Relaxed structures: Y5C

In Y5C, a fraction x of the C atoms was replaced by B. Every composition used one cell of 12 atoms with 2 of these sites, and the atoms and the lattice relaxed.

Y5C (C2/m), relaxed in PBEsol:
{"group": "C2/m", "cell": {"a": 6.114, "b": 3.529, "c": 15.043, "beta": 97.84}, "sites": [["C", "2d", 0, 0.5, 0.5], ["Y", "2a", 0, 0, 0], ["Y", "4i", 0.1035, 0.5, 0.8097], ["Y", "4i", 0.197, 0, 0.5902]]}

Y5C (C2/m), relaxed in r2SCAN:
{"group": "C2/m", "cell": {"a": 6.24, "b": 3.599, "c": 15.292, "beta": 97.89}, "sites": [["C", "2d", 0, 0.5, 0.5], ["Y", "2a", 0, 0, 0], ["Y", "4i", 0.1023, 0.5, 0.8074], ["Y", "4i", 0.1966, 0, 0.589]]}

Y5C (C2/m), relaxed in HSE12s:
{"group": "C2/m", "cell": {"a": 6.265, "b": 3.614, "c": 15.315, "beta": 97.83}, "sites": [["C", "2d", 0, 0.5, 0.5], ["Y", "2a", 0, 0, 0], ["Y", "4i", 0.1018, 0.5, 0.8062], ["Y", "4i", 0.196, 0, 0.5883]]}

Y5C (C2/m), relaxed in HSE06:
{"group": "C2/m", "cell": {"a": 6.254, "b": 3.607, "c": 15.273, "beta": 97.84}, "sites": [["C", "2d", 0, 0.5, 0.5], ["Y", "2a", 0, 0, 0], ["Y", "4i", 0.1025, 0.5, 0.8069], ["Y", "4i", 0.1962, 0, 0.5887]]}

Y10BC (C2/m), relaxed in r2SCAN:
{"group": "C2/m", "cell": {"a": 30.49, "b": 3.573, "c": 6.427, "beta": 93.39}, "sites": [["B", "2c", 0, 0, 0.5], ["C", "2b", 0, 0.5, 0], ["Y", "4i", 0.0443, 0, 0.8515], ["Y", "4i", 0.0473, 0.5, 0.3305], ["Y", "4i", 0.1539, 0, 0.5423], ["Y", "4i", 0.155, 0.5, 0.0439], ["Y", "4i", 0.2497, 0.5, 0.7499]]}

Y10BC (C2/m), relaxed in HSE12s:
{"group": "C2/m", "cell": {"a": 30.571, "b": 3.59, "c": 6.466, "beta": 93.28}, "sites": [["B", "2c", 0, 0, 0.5], ["C", "2b", 0, 0.5, 0], ["Y", "4i", 0.0438, 0, 0.8511], ["Y", "4i", 0.0467, 0.5, 0.3295], ["Y", "4i", 0.1531, 0, 0.5451], ["Y", "4i", 0.1546, 0.5, 0.0462], ["Y", "4i", 0.2495, 0.5, 0.7498]]}

Y10BC (C2/m), relaxed in HSE06:
{"group": "C2/m", "cell": {"a": 30.526, "b": 3.577, "c": 6.451, "beta": 93.46}, "sites": [["B", "2c", 0, 0, 0.5], ["C", "2b", 0, 0.5, 0], ["Y", "4i", 0.044, 0, 0.8511], ["Y", "4i", 0.0469, 0.5, 0.3305], ["Y", "4i", 0.154, 0, 0.5421], ["Y", "4i", 0.155, 0.5, 0.0431], ["Y", "4i", 0.2496, 0.5, 0.7499]]}

Y5B (C2/m), relaxed in PBEsol:
{"group": "C2/m", "cell": {"a": 6.166, "b": 3.534, "c": 15.182, "beta": 97.83}, "sites": [["B", "2d", 0, 0.5, 0.5], ["Y", "2a", 0, 0, 0], ["Y", "4i", 0.1059, 0.5, 0.8114], ["Y", "4i", 0.2032, 0, 0.6042]]}

Y5B (C2/m), relaxed in r2SCAN (doubtful: this method may have relaxed the cell to another structure than the given one):
{"group": "C2/m", "cell": {"a": 6.503, "b": 3.547, "c": 15.511, "beta": 98.81}, "sites": [["B", "2d", 0, 0.5, 0.5], ["Y", "2a", 0, 0, 0], ["Y", "4i", 0.1164, 0.5, 0.8105], ["Y", "4i", 0.2112, 0, 0.5985]]}

Y5B (C2/m), relaxed in HSE06 (doubtful: it relaxed to a cell whose proportions differ from the given one's by over 8%):
{"group": "C2/m", "cell": {"a": 6.657, "b": 3.508, "c": 15.586, "beta": 99.19}, "sites": [["B", "2d", 0, 0.5, 0.5], ["Y", "2a", 0, 0, 0], ["Y", "4i", 0.1214, 0.5, 0.8113], ["Y", "4i", 0.2148, 0, 0.5946]]}
